Relaxed structures from a DFT study of O on As's site at the Ga core of the 30° Shockley partial in GaAs (F-43m)

They can include metastable forms and reference structures, such as a clean host or a free molecule. Learned potentials proposed many of the starting structures, and made any amorphous part.

The defect in the perfect supercell (As287Ga288O, charge -1), relaxed in r2SCAN:
576
Lattice="20.8284 -19.6372 0 20.8284 19.6372 0 0 0 16.0337" pbc="T T T"
As 13.886 -7.365 -0.002
Ga 9.257 -6.545 -0.001
As 9.254 -4.089 -0.001
As 37.02 -4.108 0.02
Ga 4.62 -3.271 0
Ga 11.569 -3.27 -0.002
As 4.623 -0.816 0
As 11.569 -0.814 -0.001
As 39.324 -0.831 -0.001
Ga 6.938 0.005 -0.001
As 6.941 2.461 -0.001
As 13.884 2.461 -0.001
Ga 16.199 3.281 -0.002
As 9.259 5.739 -0.001
As 16.198 5.736 0.001
As 23.145 5.726 -0.002
Ga 18.515 6.548 0.002
As 11.577 9.02 0.001
As 18.516 9.001 0.007
As 25.458 8.999 0
Ga 13.892 9.828 0.012
Ga 20.829 9.819 0.005
As 13.905 12.274 0.035
As 20.828 12.273 0.007
As 27.771 12.273 0
Ga 16.213 13.084 0.041
Ga 23.14 13.091 0.003
As 23.134 15.547 0.002
Ga 18.498 16.355 0.007
Ga 29.016 -3.284 1.933
Ga 31.283 -0.081 1.931
Ga 19.665 -16.369 2.003
As 19.671 -13.913 2.002
As 26.614 -13.906 2.002
Ga 15.041 -13.102 2
Ga 21.985 -13.091 2.002
As 15.043 -10.643 2.001
As 21.991 -10.635 2.001
As 28.934 -10.63 2.003
Ga 10.415 -9.821 2.002
Ga 17.357 -9.822 2.001
Ga 24.307 -9.814 2
Ga 31.249 -9.806 2.008
As 10.414 -7.364 2.003
As 17.359 -7.365 2.001
As 24.312 -7.359 1.998
As 31.257 -7.357 2.001
Ga 33.584 -6.552 2.036
Ga 12.728 -6.545 2.002
Ga 19.674 -6.546 2
Ga 26.631 -6.54 1.994
As 5.78 -4.089 2.005
As 12.726 -4.089 2.003
As 19.675 -4.09 1.999
As 26.671 -4.088 1.968
As 33.577 -4.107 1.994
Ga 8.095 -3.27 2.004
Ga 15.041 -3.271 2.001
Ga 21.994 -3.275 1.994
Ga 35.885 -3.297 2.03
As 1.147 -0.82 2.003
As 8.096 -0.814 2.003
As 15.041 -0.815 2.002
As 21.991 -0.819 1.996
As 28.948 -0.832 1.971
As 35.868 -0.835 1.998
Ga 3.462 0 2.003
Ga 10.411 0.006 2.003
Ga 17.357 0.004 2.001
Ga 24.309 -0.004 1.99
Ga 38.174 -0.012 2.006
As 31.258 2.399 1.967
As 38.181 2.446 2.002
As 3.467 2.455 2.003
As 10.412 2.461 2.003
As 17.355 2.459 2.003
As 24.303 2.452 1.996
Ga 5.781 3.277 2.003
Ga 12.726 3.283 2.003
Ga 19.672 3.273 2.001
Ga 26.621 3.266 1.99
Ga 33.557 3.254 1.993
As 12.728 5.737 2.003
As 19.672 5.727 2.006
As 26.617 5.723 1.998
As 33.557 5.714 1.998
Ga 21.987 6.545 2.003
Ga 28.933 6.539 1.996
Ga 8.101 6.555 2.004
Ga 15.044 6.551 2.01
As 15.047 9.003 2.017
As 21.987 9 2.009
As 28.929 8.997 2.001
Ga 17.363 9.812 2.018
Ga 24.3 9.819 2.005
As 17.373 12.262 2.032
As 24.299 12.274 2.007
Ga 19.679 13.088 2.018
Ga 26.613 13.093 2.004
As 19.665 15.542 2.013
Ga 21.977 16.362 2.009
As 20.825 -17.184 4.008
Ga 23.138 -16.364 4.008
As 16.2 -13.914 4.006
As 23.142 -13.909 4.007
Ga 18.513 -13.094 4.006
Ga 25.457 -13.088 4.007
As 11.572 -10.642 4.004
As 18.517 -10.638 4.006
As 25.461 -10.634 4.006
Ga 13.886 -9.822 4.005
Ga 20.832 -9.818 4.005
Ga 27.776 -9.813 4.007
As 13.886 -7.365 4.006
As 20.834 -7.362 4.003
As 27.78 -7.36 4.003
Ga 9.256 -6.545 4.008
Ga 16.201 -6.546 4.005
Ga 23.152 -6.544 4.001
Ga 30.099 -6.545 4.003
As 9.252 -4.089 4.009
As 16.199 -4.09 4.005
As 23.165 -4.089 3.991
As 30.099 -4.093 3.983
As 37.039 -4.098 4.036
Ga 4.622 -3.272 4.011
Ga 11.567 -3.27 4.008
Ga 18.515 -3.271 4.002
Ga 25.492 -3.278 3.976
Ga 32.414 -3.283 3.985
As 4.622 -0.817 4.009
As 11.568 -0.814 4.008
As 18.514 -0.815 4.005
As 25.47 -0.822 3.99
As 32.406 -0.831 3.981
As 39.339 -0.822 4.011
Ga 6.936 0.003 4.008
Ga 13.883 0.005 4.007
Ga 20.831 0 4
Ga 27.79 -0.013 3.983
Ga 34.718 -0.013 4.001
As 27.78 2.444 3.99
As 34.714 2.445 4.002
As 6.939 2.457 4.008
As 13.883 2.46 4.008
As 20.829 2.455 4.005
Ga 30.102 3.242 3.975
Ga 9.254 3.278 4.008
Ga 16.199 3.277 4.01
Ga 23.146 3.271 4.001
Ga 37.025 3.266 4.006
As 9.257 5.732 4.009
As 16.2 5.73 4.016
As 23.143 5.727 4.007
As 30.091 5.707 3.991
Ga 18.516 6.543 4.014
Ga 25.459 6.544 4.002
Ga 32.401 6.537 4.001
Ga 11.572 6.553 4.011
As 11.574 9.004 4.013
As 18.518 8.996 4.022
As 25.457 9 4.008
Ga 13.891 9.816 4.025
Ga 20.831 9.817 4.016
Ga 27.771 9.819 4.005
As 13.896 12.264 4.04
As 20.834 12.271 4.022
As 27.77 12.275 4.008
Ga 16.207 13.086 4.029
Ga 23.144 13.091 4.015
As 23.137 15.546 4.015
Ga 18.517 16.359 4.023
Ga 20.822 19.634 4.011
Ga 19.666 -16.367 6.012
As 19.67 -13.912 6.011
As 26.614 -13.907 6.012
Ga 15.042 -13.096 6.01
Ga 21.984 -13.091 6.011
As 15.044 -10.639 6.01
As 21.988 -10.636 6.01
As 28.931 -10.632 6.013
Ga 10.416 -9.821 6.009
Ga 17.359 -9.82 6.01
Ga 24.303 -9.816 6.01
Ga 31.247 -9.809 6.016
As 10.415 -7.364 6.011
As 17.36 -7.364 6.01
As 24.305 -7.362 6.008
As 31.247 -7.359 6.016
Ga 12.729 -6.545 6.011
Ga 19.676 -6.545 6.008
Ga 26.623 -6.543 6.008
Ga 33.562 -6.54 6.034
As 5.776 -4.09 6.019
As 12.727 -4.089 6.011
As 19.677 -4.09 6.003
As 26.62 -4.09 5.996
As 33.556 -4.091 5.998
Ga 8.092 -3.271 6.015
Ga 15.043 -3.27 6.01
Ga 21.996 -3.275 5.995
Ga 28.938 -3.277 5.99
Ga 35.868 -3.28 6.031
As 1.151 -0.819 6.017
As 8.094 -0.816 6.013
As 15.042 -0.814 6.011
As 21.991 -0.82 6.002
As 28.933 -0.821 5.994
As 35.867 -0.824 6.014
Ga 3.464 0 6.015
Ga 10.41 0.004 6.013
Ga 17.357 0.006 6.012
Ga 24.309 -0.005 5.996
Ga 31.25 -0.007 5.988
Ga 38.178 -0.007 6.015
As 31.244 2.45 5.995
As 38.182 2.45 6.012
As 3.468 2.455 6.013
As 10.411 2.459 6.013
As 17.355 2.462 6.017
As 24.305 2.451 6.001
Ga 5.782 3.276 6.013
Ga 12.726 3.28 6.014
Ga 19.673 3.273 6.012
Ga 26.622 3.267 5.997
Ga 33.558 3.264 6.007
As 12.727 5.733 6.017
As 19.672 5.727 6.019
As 26.618 5.723 6.003
As 33.558 5.722 6.007
Ga 21.988 6.545 6.014
Ga 28.934 6.539 5.995
Ga 8.1 6.553 6.013
Ga 15.043 6.551 6.023
As 15.044 9.002 6.033
As 21.986 9 6.021
As 28.931 8.997 6.004
Ga 17.358 9.818 6.025
Ga 24.301 9.818 6.015
As 17.36 12.27 6.033
As 24.3 12.274 6.02
Ga 19.672 13.091 6.026
Ga 26.613 13.092 6.015
As 19.669 15.544 6.031
Ga 21.98 16.362 6.022
As 20.823 -17.185 8.018
Ga 23.137 -16.365 8.017
As 16.199 -13.914 8.015
As 23.142 -13.91 8.016
Ga 18.512 -13.094 8.016
Ga 25.456 -13.088 8.017
As 11.574 -10.638 8.014
As 18.515 -10.638 8.015
As 25.459 -10.634 8.015
Ga 13.888 -9.82 8.015
Ga 20.83 -9.819 8.015
Ga 27.774 -9.81 8.017
As 13.888 -7.363 8.015
As 20.832 -7.364 8.013
As 27.777 -7.358 8.015
Ga 9.258 -6.545 8.016
Ga 16.202 -6.545 8.014
Ga 23.149 -6.546 8.013
Ga 30.094 -6.534 8.022
As 9.255 -4.089 8.017
As 16.203 -4.089 8.013
As 23.141 -4.092 8.004
As 30.086 -4.083 7.997
As 37.016 -4.09 8.043
Ga 4.613 -3.273 8.026
Ga 11.57 -3.269 8.016
Ga 18.52 -3.272 8.01
Ga 25.457 -3.276 8.002
Ga 32.407 -3.277 8.015
As 4.62 -0.818 8.021
As 11.569 -0.813 8.017
As 18.517 -0.817 8.013
As 25.459 -0.82 8.001
As 32.392 -0.82 7.995
As 39.333 -0.822 8.023
Ga 6.936 0.003 8.018
Ga 13.884 0.007 8.017
Ga 20.835 -0.003 8.009
Ga 27.776 -0.003 8.002
Ga 34.706 -0.011 8.021
Ga 41.644 -0.003 8.02
As 34.711 2.448 8.014
As 6.939 2.458 8.018
As 13.884 2.463 8.019
As 20.833 2.453 8.014
As 27.774 2.454 8.001
Ga 9.254 3.28 8.018
Ga 16.197 3.287 8.024
Ga 23.15 3.268 8.009
Ga 30.088 3.278 7.999
Ga 37.022 3.266 8.017
As 9.256 5.734 8.018
As 16.194 5.744 8.035
As 23.147 5.724 8.015
As 30.086 5.733 8.003
Ga 18.514 6.549 8.023
Ga 25.463 6.541 8.011
Ga 32.403 6.542 8.012
Ga 11.57 6.559 8.021
As 11.572 9.011 8.024
As 18.512 9.002 8.031
As 25.46 8.997 8.016
Ga 13.885 9.837 8.035
Ga 20.826 9.82 8.026
Ga 27.775 9.814 8.013
As 13.88 12.286 8.047
As 20.825 12.275 8.032
As 27.773 12.271 8.017
Ga 16.194 13.096 8.032
Ga 23.138 13.092 8.025
As 23.124 15.547 8.035
Ga 18.497 16.359 8.033
Ga 19.66 -16.371 10.021
As 19.669 -13.914 10.021
As 26.614 -13.905 10.021
Ga 15.042 -13.097 10.02
Ga 21.983 -13.093 10.021
As 15.044 -10.64 10.02
As 21.988 -10.638 10.02
As 28.933 -10.626 10.022
Ga 10.416 -9.82 10.019
Ga 17.358 -9.821 10.02
Ga 24.304 -9.816 10.021
Ga 31.244 -9.788 10.024
As 10.416 -7.364 10.02
As 17.359 -7.365 10.019
As 24.307 -7.363 10.018
As 31.25 -7.341 10.03
Ga 12.73 -6.545 10.019
Ga 19.675 -6.546 10.018
Ga 26.624 -6.538 10.022
Ga 33.555 -6.473 10.038
As 5.782 -4.091 10.024
As 12.729 -4.089 10.019
As 19.675 -4.091 10.017
As 26.613 -4.087 10.001
Ga 8.096 -3.27 10.022
Ga 15.044 -3.27 10.018
Ga 21.992 -3.275 10.014
Ga 28.938 -3.276 10.015
Ga 35.804 -3.296 10.034
As 1.141 -0.822 10.028
As 8.097 -0.814 10.022
As 15.043 -0.815 10.019
As 21.99 -0.82 10.014
As 28.929 -0.818 9.998
As 35.851 -0.832 10.029
Ga 3.458 -0.002 10.025
Ga 10.412 0.008 10.021
Ga 17.359 0.003 10.018
Ga 24.308 -0.005 10.011
Ga 31.245 0.002 10.007
Ga 38.157 -0.012 10.023
As 38.177 2.446 10.021
As 3.465 2.454 10.023
As 10.413 2.464 10.023
As 17.358 2.458 10.022
As 24.305 2.451 10.014
As 31.237 2.462 9.998
Ga 5.78 3.277 10.022
Ga 12.728 3.287 10.024
Ga 19.675 3.273 10.019
Ga 26.622 3.267 10.011
Ga 33.553 3.263 10.02
As 12.727 5.744 10.028
As 19.674 5.728 10.024
As 26.618 5.724 10.016
As 33.558 5.722 10.018
Ga 21.989 6.544 10.02
Ga 28.933 6.541 10.015
Ga 8.1 6.559 10.022
Ga 15.035 6.584 10.041
As 21.988 8.999 10.026
As 28.931 8.998 10.019
Ga 17.351 9.828 10.035
Ga 24.302 9.817 10.022
As 17.349 12.278 10.038
As 24.3 12.272 10.026
Ga 19.66 13.095 10.035
Ga 26.614 13.09 10.022
Ga 21.947 16.36 10.041
As 33.49 -4.042 10.056
As 15.025 9.047 10.061
As 19.62 15.547 10.06
As 20.816 -17.192 12.026
Ga 23.131 -16.367 12.027
As 16.198 -13.921 12.024
As 23.141 -13.911 12.025
Ga 18.509 -13.099 12.025
Ga 25.457 -13.085 12.026
As 11.573 -10.639 12.023
As 18.515 -10.642 12.024
As 25.466 -10.631 12.025
Ga 13.887 -9.821 12.024
Ga 20.829 -9.821 12.024
Ga 27.782 -9.799 12.027
As 13.887 -7.364 12.024
As 20.832 -7.365 12.023
As 27.794 -7.35 12.024
Ga 9.258 -6.545 12.025
Ga 16.201 -6.546 12.023
Ga 23.148 -6.546 12.021
Ga 30.099 -6.474 12.027
As 9.256 -4.089 12.025
As 16.201 -4.09 12.023
As 23.15 -4.091 12.019
As 30.155 -4.042 11.978
Ga 4.62 -3.272 12.027
Ga 11.57 -3.269 12.024
Ga 18.517 -3.272 12.021
Ga 25.471 -3.278 12.014
As 32.373 -0.877 11.969
As 4.624 -0.816 12.027
As 11.57 -0.814 12.024
As 18.516 -0.817 12.022
As 25.465 -0.821 12.014
As 39.312 -0.832 12.03
Ga 6.938 0.006 12.026
Ga 13.885 0.006 12.024
Ga 20.833 -0.002 12.019
Ga 27.787 -0.011 12.012
Ga 34.652 -0.031 12.025
Ga 41.631 -0.011 12.031
As 27.777 2.448 12.015
As 34.709 2.433 12.022
As 6.942 2.462 12.025
As 13.885 2.461 12.025
As 20.832 2.453 12.022
Ga 9.257 3.288 12.026
Ga 16.2 3.281 12.025
Ga 23.149 3.27 12.019
Ga 30.094 3.263 12.014
Ga 37.014 3.256 12.026
As 9.261 5.745 12.027
As 16.2 5.737 12.03
As 23.146 5.725 12.024
As 30.088 5.721 12.02
Ga 25.462 6.543 12.021
Ga 32.401 6.54 12.021
Ga 11.574 6.574 12.031
Ga 18.516 6.55 12.028
As 11.575 9.033 12.031
As 18.514 9.004 12.034
As 25.459 8.998 12.025
Ga 20.828 9.819 12.03
Ga 27.774 9.817 12.024
As 20.825 12.273 12.034
As 27.772 12.273 12.026
Ga 16.185 13.102 12.037
Ga 23.138 13.09 12.03
As 23.133 15.545 12.031
As 36.9 -4.096 12.097
Ga 13.864 9.912 12.072
As 13.847 12.394 12.101
Ga 18.417 16.354 12.072
Ga 32.591 -3.379 12.346
Ga 19.64 -16.396 14.029
As 19.659 -13.932 14.028
As 26.628 -13.89 14.028
Ga 15.041 -13.098 14.027
Ga 21.975 -13.102 14.028
As 15.043 -10.641 14.028
As 21.985 -10.644 14.027
As 28.969 -10.587 14.028
Ga 10.416 -9.821 14.027
Ga 17.357 -9.821 14.028
Ga 24.301 -9.819 14.027
Ga 31.293 -9.723 14.032
As 10.415 -7.364 14.029
As 17.359 -7.365 14.027
As 24.306 -7.364 14.025
As 31.328 -7.241 14.028
Ga 12.729 -6.545 14.028
Ga 19.674 -6.546 14.026
Ga 26.624 -6.54 14.02
As 5.781 -4.09 14.03
As 12.728 -4.089 14.028
As 19.675 -4.091 14.026
As 26.637 -4.089 14.017
Ga 8.096 -3.27 14.029
Ga 15.043 -3.271 14.027
Ga 21.993 -3.275 14.022
Ga 28.97 -3.296 13.967
As 35.78 -0.943 14.025
As 1.149 -0.819 14.031
As 8.097 -0.814 14.029
As 15.042 -0.815 14.028
As 21.99 -0.819 14.023
As 28.948 -0.832 14.009
Ga 38.109 -0.08 14.03
Ga 3.464 0.004 14.03
Ga 10.412 0.006 14.028
Ga 17.358 0.003 14.026
Ga 24.308 -0.005 14.018
Ga 31.277 -0.031 13.968
As 31.247 2.433 14.018
As 38.152 2.399 14.027
As 3.472 2.461 14.029
As 10.413 2.462 14.029
As 17.357 2.459 14.028
As 24.305 2.451 14.023
Ga 5.788 3.288 14.029
Ga 12.728 3.284 14.029
Ga 19.674 3.273 14.027
Ga 26.622 3.267 14.018
Ga 33.554 3.26 14.02
As 12.729 5.739 14.031
As 19.673 5.728 14.031
As 26.617 5.724 14.025
As 33.557 5.719 14.025
Ga 21.988 6.545 14.028
Ga 28.933 6.54 14.024
Ga 8.117 6.586 14.029
Ga 15.041 6.563 14.03
As 15.041 9.019 14.037
As 21.987 9 14.033
As 28.93 8.997 14.028
Ga 17.358 9.829 14.039
Ga 24.301 9.818 14.03
As 17.35 12.278 14.045
As 24.3 12.273 14.033
Ga 19.662 13.088 14.039
Ga 26.613 13.092 14.03
As 19.653 15.543 14.037
Ga 21.968 16.363 14.031
Ga 35.595 -3.452 14.144
Ga 33.637 -6.256 14.163
O 33.968 -4.403 14.728
Ga 32.641 -3.451 15.84
As 30.212 -4.094 15.947
As 32.444 -0.942 15.944
As 20.82 -17.188 16.032
Ga 23.135 -16.365 16.031
As 16.198 -13.923 16.029
As 23.143 -13.91 16.031
Ga 18.51 -13.099 16.031
Ga 25.458 -13.085 16.031
As 11.572 -10.641 16.031
As 18.515 -10.642 16.031
As 25.466 -10.632 16.03
Ga 13.886 -9.822 16.031
Ga 20.829 -9.82 16.031
Ga 27.783 -9.806 16.029
As 20.833 -7.365 16.03
As 27.786 -7.356 16.025
Ga 16.201 -6.546 16.031
Ga 23.149 -6.545 16.028
Ga 30.102 -6.534 16.02
As 16.2 -4.09 16.031
As 23.155 -4.091 16.025
Ga 18.516 -3.272 16.029
Ga 25.477 -3.277 16.016
As 18.515 -0.816 16.03
As 25.467 -0.821 16.02
Ga 13.884 0.006 16.032
Ga 20.832 -0.001 16.027
Ga 27.788 -0.013 16.003
Ga 34.706 -0.023 16.017
Ga 41.638 -0.006 16.031
As 27.777 2.446 16.021
As 34.71 2.436 16.024
As 20.83 2.454 16.03
Ga 9.255 3.284 16.032
Ga 23.147 3.27 16.026
Ga 30.096 3.257 16.016
Ga 37.02 3.255 16.028
As 30.089 5.716 16.027
Ga 25.46 6.543 16.029
Ga 32.401 6.539 16.028
Ga 11.571 6.564 16.032
Ga 27.773 9.817 16.032
